Relaxed crystal structures

NdScSi (I4/mmm), relaxed in r2SCAN:
{"group": "I4/mmm", "cell": {"a": 4.295, "c": 15.926}, "sites": [["Nd", "4e", 0, 0, 0.1775], ["Sc", "4c", 0, 0.5, 0], ["Si", "4e", 0, 0, 0.379]]}

Sc2FeSi2 (C2/m), relaxed in r2SCAN:
{"group": "C2/m", "cell": {"a": 9.896, "b": 3.986, "c": 9.471, "beta": 118.22}, "sites": [["Sc", "4i", 0.0028, 0, 0.3282], ["Sc", "4i", 0.1859, 0, 0.1066], ["Fe", "4i", 0.2741, 0, 0.633], ["Si", "4i", 0.3556, 0, 0.4347], ["Si", "4i", 0.4893, 0, 0.1219]]}

Sc3Fe2Si3 (Cmcm), relaxed in r2SCAN:
{"group": "Cmcm", "cell": {"a": 3.964, "b": 9.934, "c": 13.013}, "sites": [["Sc", "4c", 0, 0.1347, 0.25], ["Sc", "8f", 0, 0.417, 0.1129], ["Fe", "8f", 0, 0.2849, 0.583], ["Si", "4c", 0, 0.8297, 0.25], ["Si", "8f", 0, 0.1137, 0.0403]]}

Sc3Co2Si3 (Cmcm), relaxed in r2SCAN:
{"group": "Cmcm", "cell": {"a": 3.945, "b": 9.818, "c": 12.856}, "sites": [["Sc", "4c", 0, 0.14, 0.25], ["Sc", "8f", 0, 0.4189, 0.1121], ["Co", "8f", 0, 0.2874, 0.5843], ["Si", "4c", 0, 0.8347, 0.25], ["Si", "8f", 0, 0.1153, 0.0404]]}
